Relaxed structures: amorphous La60Ta40 oxide

A learned potential made each cell by melting and quenching, and DFT then relaxed it at 0 K.

A cell of the glass, with its volume free (La20O65Ta14), relaxed in r2SCAN+rVV10:
99
Lattice="11.6163 0 0 0 11.6163 0 0 0 11.6163" pbc="T T T"
O 6.863 6.038 0.007
O 5.099 8.181 0.016
O 10.831 10.588 0.311
O 1.079 4.31 0.458
O 2.287 1.742 0.556
O 8.123 0.068 0.736
La 7.706 3.871 1.036
O 5.006 3.968 1.221
O 9.693 5.22 1.223
La 10.008 8.667 1.167
Ta 10.113 0.636 1.28
La 4.573 6.32 1.313
O 7.507 8.641 1.344
Ta 11.509 5.584 1.439
O 2.17 6.61 1.602
Ta 1.348 2.813 1.673
O 9.059 2.091 2.038
O 5.084 1.395 2.116
O 0.058 1.483 2.203
O 11.455 7.074 2.689
O 9.83 11.023 2.759
O 0.18 4.201 2.85
O 6.308 6.752 2.945
Ta 4.823 3.036 2.95
O 2.713 3.071 2.958
La 7.294 0.717 3.182
Ta 7.213 8.475 3.2
O 6.714 3.211 3.285
Ta 1.937 7.537 3.282
O 6.494 10.193 3.476
O 3.82 7.744 3.588
O 8.978 8.284 3.715
O 1.288 9.213 3.692
O 4.438 5.03 3.754
La 10.587 2.309 4.333
O 1.592 6.413 4.736
Ta 5.22 6.484 4.73
O 4.616 2.579 4.845
O 9.115 4.272 4.768
La 10.653 5.935 4.776
La 10.885 10.021 4.815
O 8.555 1.376 5.037
O 6.232 8.197 5.005
La 2.419 4.174 5.333
O 11.502 0.484 5.444
La 4.787 10.153 5.454
O 6.079 0.553 5.619
La 7.37 3.531 5.749
O 0.077 4.036 5.677
O 6.494 5.756 5.929
O 3.521 0.409 5.994
O 11.024 7.669 6.141
O 4.028 6.695 6.16
Ta 4.776 1.683 6.616
O 9.186 9.669 6.716
O 1.824 2.496 6.92
La 8.084 0.145 7.037
O 4.387 3.621 7.025
La 1.998 7.742 7.015
O 0.432 9.725 6.959
La 7.459 8.062 7.097
La 1.611 0.05 7.308
O 3.314 9.627 7.276
O 6.167 9.944 7.383
O 8.871 2.65 7.669
O 6.359 1.888 7.789
O 2.323 5.05 7.755
La 11.22 3.134 7.918
Ta 10.663 8.635 7.903
O 9.291 7.298 8.193
La 4.931 5.685 8.31
O 11.138 0.808 8.469
O 3.778 1.5 8.458
Ta 2.824 3.237 8.45
O 7.016 4.461 8.602
O 0.432 7.684 8.777
O 11.222 5.056 9.063
O 3.369 7.341 9.096
Ta 7.668 2.816 9.179
O 6.363 7.529 9.207
La 4.524 9.447 9.29
O 10.341 9.944 9.307
O 8.133 0.668 9.371
O 1.402 3.03 9.582
O 3.93 4.145 9.85
O 1.469 11.049 9.78
La 1.518 5.864 10.001
La 9.453 5.85 10.083
Ta 11.323 11.417 10.054
O 7.077 9.805 10.339
O 8.829 3.579 10.468
O 5.183 11.55 10.685
Ta 7.082 0.007 10.78
O 6.678 2.165 10.872
O 8.871 7.886 10.994
Ta 6.918 7.881 11.07
O 10.732 1.324 11.201
La 4.308 2.044 11.173
O 11.421 6.728 11.512

A cell of the glass, with its volume free (La21O64Ta13), relaxed in r2SCAN+rVV10:
98
Lattice="11.3964 0 0 0 11.3964 0 0 0 11.3964" pbc="T T T"
O 2.892 0.862 0.061
O 5.3 2.396 0.144
Ta 9.029 9.339 0.145
O 7.382 8.352 0.211
Ta 0.04 1.72 0.424
Ta 9.085 3.928 0.382
O 3.645 4.363 0.643
La 7.445 0.895 0.697
O 10.691 8.615 0.723
O 4.912 7.08 1.139
O 1.445 2.801 1.157
O 9.72 1.776 1.313
O 2.941 9.595 1.337
O 0.392 0.15 1.552
O 7.629 3.82 1.734
O 10.313 4.508 1.806
O 8.6 10.142 1.835
O 5.788 10.416 1.846
O 1.124 6.218 1.912
La 5.316 3.659 2.324
La 2.919 7.536 2.499
La 6.739 8.149 2.561
La 2.535 0.344 2.691
O 4.747 1.465 2.762
La 10.788 7.674 2.995
O 7.351 0.976 3.163
La 1.096 4.296 3.261
La 9.744 0.257 3.472
Ta 5.786 11.339 3.451
La 8.773 4.745 3.62
O 8.443 7.159 3.587
O 1.376 8.656 3.756
O 3.287 5.291 3.852
O 4.852 7.544 4.037
O 2.441 2.335 4.11
O 4.101 10.79 4.329
O 0.689 0.445 4.422
O 9.296 2.52 4.446
O 6.089 4.791 4.387
O 10.92 5.706 4.435
O 10.098 9.448 4.406
O 6.652 9.848 4.46
Ta 4.483 5.98 5.151
O 0.389 3.36 5.493
Ta 1.397 1.853 5.61
La 0.726 9.703 5.749
O 8.816 0.29 5.827
La 8.44 8.69 5.823
O 8.594 4.641 5.971
La 4.741 9.209 5.984
Ta 8.583 2.109 6.137
O 6.288 6.65 6.17
O 3.567 7.087 6.345
Ta 6.771 4.783 6.422
O 6.772 2.789 6.457
O 4.589 4.524 6.651
La 10.917 5.275 6.739
O 0.445 7.588 6.903
O 2.749 2.308 6.958
O 2.761 9.658 7.026
O 0.833 0.523 7.051
O 10.03 9.653 7.272
O 9.876 2.513 7.397
O 9.242 7.016 7.505
O 5.017 11.31 7.459
O 1.872 5.073 7.601
O 6.934 9.291 7.74
Ta 3.173 3.88 8.053
O 7.753 0.98 8.18
O 7.102 4.932 8.256
La 2.76 0.147 8.447
Ta 10.622 8.115 8.419
Ta 6.548 10.989 8.417
La 10.225 0.347 8.451
La 2.454 7.619 8.455
O 0.501 9.461 9.049
O 4.105 2.186 9.21
O 4.309 4.82 9.285
O 0.175 6.668 9.321
La 6.349 3.107 9.396
La 7.503 6.854 9.522
O 2.106 3.483 9.802
O 5.12 7.416 9.776
O 9.268 8.425 9.783
O 3.083 9.667 9.807
O 0.387 0.702 10.248
O 6.117 11.07 10.231
O 9.032 10.985 10.636
O 8.121 2.612 10.69
O 10.74 3.281 10.823
O 2.68 6.706 10.761
O 9.058 5.519 10.869
Ta 4.55 5.972 10.944
Ta 3.418 2.589 11.029
O 6.256 5.148 10.96
La 0.789 5.287 11.1
La 4.768 9.348 11.235
La 1.167 9.931 11.267

A cell of the glass, with its volume free (La20O65Ta14), relaxed in r2SCAN+rVV10:
99
Lattice="11.5568 0 0 0 11.5568 0 0 0 11.5568" pbc="T T T"
O 7.548 9.806 0.059
O 0.942 9.484 0.16
La 5.606 8.237 0.279
O 3.567 9.535 0.268
Ta 7.503 0.123 0.423
La 7.106 4.886 0.526
La 10.05 2.471 0.754
O 4.817 6.036 0.935
O 9.313 0.207 1.137
La 10.201 9.318 1.176
O 2.805 0.776 1.338
Ta 2.293 2.63 1.304
O 2.233 4.717 1.299
O 11.09 6.908 1.318
O 7.71 7.175 1.346
Ta 1.248 6.296 1.848
O 8.868 4.207 1.886
O 0.544 2.609 1.971
O 6.878 0.088 2.174
La 2.292 10.094 2.21
O 6.294 3.507 2.473
O 3.594 2.994 2.608
O 2.425 7.554 2.597
La 4.415 5.146 2.883
O 8.697 9.212 2.905
O 0.024 10.457 2.906
O 5.853 8.728 2.99
La 5.155 1.379 3.114
Ta 7.45 7.762 3.149
O 9.522 2.24 3.278
Ta 7.991 3.385 3.504
O 6.511 6.006 3.462
O 0.917 5.506 3.56
O 4.099 10.825 3.637
La 8.74 11.51 3.802
O 7.138 1.838 4.324
La 11.529 3.364 4.363
O 1.842 9.497 4.696
O 11.122 0.763 4.803
Ta 5.158 9.777 4.773
Ta 0.215 10.437 4.862
O 6.782 10.678 4.892
O 8.368 4.351 5.028
O 7.943 7.546 5.042
O 1.95 2.57 5.078
La 2.302 7.126 5.065
O 10.224 9.53 5.128
O 4.016 5.09 5.3
O 4.7 8.024 5.424
O 4.714 2.359 5.59
La 6.441 5.85 5.822
Ta 3.222 3.469 6.077
O 8.706 0.753 6.286
O 0.33 7.416 6.332
O 1.563 4.925 6.478
O 4.765 10.54 6.477
O 10.838 2.85 6.614
La 6.294 0.95 6.677
Ta 10.466 0.98 6.744
La 9.67 7.812 6.718
O 0.275 11.059 6.809
O 2.746 7.197 7.41
O 8.157 5.897 7.474
Ta 1.114 6.251 7.784
O 3.107 3.137 7.888
O 5.786 6.676 7.894
La 4.448 8.631 7.944
O 9.238 9.972 7.877
O 10.767 5.81 8.127
La 9.231 3.906 8.229
O 7.263 2.59 8.311
O 10.578 1.162 8.611
O 5.106 1.033 8.894
La 1.036 2.789 9.085
Ta 7.349 6.729 9.083
La 0.199 10.52 9.132
O 6.675 8.751 9.227
O 1.556 5.188 9.344
O 0.768 7.868 9.319
O 2.627 9.847 9.26
O 8.979 7.794 9.415
Ta 8.347 9.834 9.5
O 7.588 0.031 9.732
Ta 6.376 2.012 9.912
O 1.353 0.728 9.979
O 8.434 5.285 10.018
O 3.874 7.587 10.099
O 10.777 3.751 10.374
La 3.489 0.236 10.535
O 5.567 3.576 10.509
La 3.683 5.222 10.545
La 10.816 6.17 10.467
O 6.177 6.372 10.493
O 9.948 10.018 10.518
Ta 2.22 8.477 10.624
O 2.688 2.848 11.024
O 7.887 2.098 11.299
O 5.681 0.802 11.489
O 1.801 6.785 11.516

A cell of the glass, with its volume free (La21O64Ta13), relaxed in r2SCAN+rVV10:
98
Lattice="11.5229 0 0 0 11.5229 0 0 0 11.5229" pbc="T T T"
O 10.392 5.553 0.036
O 5.372 10.18 0.014
Ta 6.237 4.63 0.111
O 1.709 6.378 0.333
O 10.709 0.885 0.611
Ta 10.765 10.359 0.551
La 8.966 2.606 0.654
O 3.609 0.487 0.802
Ta 0.542 5.062 0.835
O 4.581 5.395 0.783
O 11.035 8.495 0.813
La 5.352 7.763 0.902
O 7.148 6.101 0.989
O 6.555 3.128 1.091
Ta 3.006 2.299 1.419
O 3.417 9.234 1.546
O 2.056 3.982 1.702
Ta 4.888 10.871 1.748
O 10.851 3.508 1.877
O 6.171 0.532 2.356
O 8.62 8.147 2.366
O 1.765 1.379 2.488
O 10.545 10.47 2.502
O 8.727 1.345 2.622
O 0.105 5.822 2.679
O 5.911 9.411 2.674
O 4.223 2.712 2.772
O 8.471 4.383 2.887
La 11.039 1.246 3.126
O 4.493 7.205 3.135
La 10.868 8.081 3.204
La 7.984 10.605 3.2
La 3.452 5.093 3.422
La 6.707 2.67 3.455
Ta 10.248 4.632 3.463
Ta 3.495 8.786 3.494
La 7.367 6.52 3.616
O 3.809 10.789 3.554
O 1.819 8.085 3.818
O 5.658 4.779 4.106
O 9.72 6.212 4.449
O 10.85 3.307 4.598
La 3.148 1.332 4.718
O 9.971 0.193 5.137
O 8.76 9.109 5.105
O 2.35 3.49 5.181
O 3.855 8.748 5.408
O 6.967 11.507 5.362
O 8.1 2.6 5.49
O 5.38 2.26 5.624
O 11.415 8.833 5.654
O 1.095 0.659 5.808
O 3.135 5.813 5.818
O 7.042 6.429 5.934
Ta 10.061 10.076 6.011
Ta 6.941 1.534 6.507
La 5.558 4.811 6.492
La 1.989 7.868 6.477
La 5.293 10.178 6.499
La 10.447 2.187 6.643
O 3.518 0.225 6.737
Ta 2.168 4.407 6.863
La 8.563 7.439 7.201
Ta 1.751 0.02 7.543
O 0.556 3.624 7.48
O 9.431 9.94 7.738
O 8.539 1.341 7.836
O 9.15 4.165 7.812
O 1.519 9.747 7.835
O 6.539 3.052 7.939
O 3.482 3.679 7.949
O 6.756 8.861 7.918
O 6.075 0.363 7.987
O 1.57 5.986 7.987
O 4.959 6.405 8.199
O 0.141 0.817 8.287
O 4.24 9.419 8.556
Ta 8.21 3.027 9.058
La 10.903 5.106 9.138
O 9.595 7 9.13
Ta 5.376 7.965 9.071
O 2.635 0.543 9.247
La 4.701 1.945 9.327
La 7.859 10.973 9.305
O 9.987 2.733 9.89
O 5.219 4.142 10.091
O 7.442 1.605 10.257
La 3.152 5.284 10.26
La 0.669 1.629 10.366
O 7.851 4.368 10.432
O 6.733 7.804 10.397
O 3.996 7.665 10.472
La 2.958 9.927 10.61
O 0.925 4.089 10.69
O 0.794 10.668 11.026
O 3.09 2.691 11.053
O 9.139 10.101 11.161
La 8.971 7.433 11.428

A cell of the glass, with its volume free (La20O65Ta14), relaxed in r2SCAN+rVV10:
99
Lattice="11.3094 0 0 0 11.3094 0 0 0 11.3094" pbc="T T T"
O 5.664 2.537 0.247
O 9.11 6.15 0.158
O 4.217 8.869 0.459
O 9.454 1.836 0.713
O 0.77 4.167 0.711
O 9.45 10.329 1.036
O 4.39 0.148 1.071
Ta 5.724 10.001 1.062
O 7.104 8.607 1.328
O 7.092 0.229 1.429
La 8.861 4.103 1.432
O 3.272 2.622 1.453
Ta 10.865 8.966 1.464
O 3.586 5.335 1.668
O 0.289 7.151 1.752
O 1.253 9.686 1.759
Ta 2.146 4.03 1.944
O 6.45 4.871 1.882
La 2.654 7.602 2.15
La 2.025 0.615 2.179
Ta 9.094 0.596 2.211
La 5.49 1.782 2.504
O 5.46 9.787 2.941
O 10.82 0.39 2.96
O 8.185 2.254 2.951
O 9.891 8.587 3.119
O 1.381 2.703 3.249
Ta 5.289 5.378 3.274
O 9.375 4.962 3.361
O 4.647 7.172 3.398
O 1.546 5.149 3.48
La 7.296 8.435 3.651
O 8.349 10.847 3.743
O 4.592 3.749 3.891
O 3.779 0.754 3.98
La 10.838 6.579 4.047
O 1.765 8.23 4.303
O 6.574 5.743 4.595
La 3.892 9.687 4.804
La 8.072 3.601 4.935
Ta 1.029 3.733 4.89
La 11.044 10.015 4.864
O 6.712 1.363 5.128
O 10.631 3.192 5.315
O 6.3 9.913 5.495
O 8.746 9.149 5.645
Ta 7.715 11.155 5.579
O 0.673 5.377 5.849
La 4.31 1.908 5.955
O 9.127 6.303 5.952
O 9.73 0.286 6.086
O 2.289 3.158 6.141
O 1.736 10.456 6.086
O 5.98 3.636 6.38
O 4.282 8.115 6.447
O 11.013 8.145 6.402
La 1.987 7.353 6.714
O 4.076 10.972 6.836
Ta 9.151 7.844 7.043
O 3.343 5.362 7.09
La 5.58 6.224 7.089
O 8.437 2.824 7.22
La 10.262 4.532 7.428
O 7.713 11.135 7.544
O 7.295 7.991 7.678
O 7.754 5.128 7.931
Ta 2.297 10.925 7.856
La 5.726 9.776 7.997
Ta 9.774 11.203 7.984
Ta 6.753 3.3 8.066
Ta 2.251 4.171 8.144
O 2.756 1.438 8.172
O 0.628 3.138 8.193
O 0.37 0.05 8.258
O 1.162 5.683 8.524
O 9.537 9.43 8.471
O 1.985 8.985 8.553
O 5.911 1.692 8.662
O 5.351 4.499 8.753
O 9.561 6.757 8.779
O 4.537 7.691 9.131
O 9.416 1.043 9.392
O 3.644 10.515 9.469
O 2.947 3.825 9.841
Ta 8.342 5.428 9.766
O 10.046 4.315 9.875
Ta 3.267 8.6 10.04
O 7.505 3.708 10.133
La 0.005 2.189 10.276
O 6.847 6.474 10.29
La 3.772 1.501 10.416
O 6.487 10.194 10.454
La 7.391 1.192 10.579
La 8.27 8.509 10.581
La 0.148 6.259 10.659
La 5.178 4.838 10.978
O 2.242 7.335 10.974
O 10.617 8.458 10.989
O 1.628 1.019 11.287

A cell of the glass, with its volume free (La20O65Ta14), relaxed in r2SCAN+rVV10:
99
Lattice="11.3439 0 0 0 11.3439 0 0 0 11.3439" pbc="T T T"
O 6.784 9.544 0.086
O 2.087 0.833 0.268
O 9.782 7.158 0.41
La 11.267 1.041 0.526
O 1.317 5.587 0.598
O 6.009 2.059 0.679
La 4.65 8.371 0.668
O 10.164 10.137 0.655
Ta 10.98 8.494 0.857
O 8.615 4.579 0.954
Ta 7.992 10.495 1.174
O 3.242 9.976 1.286
O 8.791 0.975 1.532
La 3.252 4.755 1.464
O 0.543 3.096 1.744
La 10.75 5.171 1.686
La 3.808 0.783 1.832
La 7.476 6.311 1.94
O 3.012 7.012 2.345
O 6.538 11.086 2.259
O 8.531 9.041 2.425
O 5.31 5.777 2.711
O 0.013 8.307 2.684
O 0.923 0.729 2.866
O 4.641 3.148 2.904
O 5.408 8.358 2.93
La 7.409 1.871 3.118
O 9.326 6.541 3.422
Ta 0.487 2.498 3.536
O 7.277 4.193 3.473
Ta 4.128 7.229 3.82
La 1.507 10.078 3.884
O 0.061 4.518 3.964
O 3.774 11.311 4.013
O 10.038 2.201 4.12
Ta 9.586 8.442 4.058
Ta 5.463 4.316 4.18
O 10.287 10.16 4.335
O 2.069 2.813 4.458
La 5.881 10.067 4.582
O 3.847 5.447 4.717
O 7.386 0.355 4.801
O 2.937 8.382 4.798
La 9.248 4.645 5.249
O 8.003 8.348 5.151
O 5.391 2.896 5.461
O 5.359 7.675 5.47
O 10.918 7.864 5.523
O 6.64 5.362 5.624
La 1.611 5.024 5.685
O 1.262 0.251 5.864
La 9.35 0.62 5.855
La 3.598 1.332 5.979
O 8.316 2.793 6.139
Ta 7.014 7.125 6.474
O 4.731 10.604 6.777
O 2.614 3.41 6.903
O 10.987 4.387 6.957
O 8.702 6.448 7.014
O 1.761 7.074 7.231
Ta 0.326 8.368 7.224
La 3.89 8.505 7.23
O 10.622 10.162 7.355
La 6.663 3.427 7.476
Ta 0.775 0.295 7.695
O 10.866 1.709 7.686
O 6.531 8.501 7.661
O 1.726 9.678 7.8
O 8.314 11.254 7.922
O 6.193 6.027 8.14
O 4.574 2.332 8.334
O 2.267 1.13 8.454
Ta 2.94 3.331 8.746
Ta 10.573 3.641 8.71
O 10.954 7.665 8.729
O 8.674 3.974 8.808
O 3.618 5.132 8.786
La 6.316 10.352 9.083
Ta 9.503 10.582 9.184
O 6.754 1.649 9.327
O 1.182 3.739 9.258
La 8.793 6.571 9.435
O 8.758 8.953 9.444
O 4.222 8.811 9.581
O 0.058 11.075 9.617
O 10.667 5.256 9.772
Ta 5.356 5.724 9.832
La 1.465 6.285 9.821
O 6.032 4.038 10.116
O 10.354 2.433 10.242
Ta 5.172 1.987 10.332
La 2.475 10.412 10.257
O 4.618 0.206 10.454
O 8.46 0.015 10.598
O 3.569 3.089 10.707
O 6.627 6.658 10.891
La 8.189 2.704 10.954
O 3.963 6.194 11.097
O 1.124 8.456 11.097
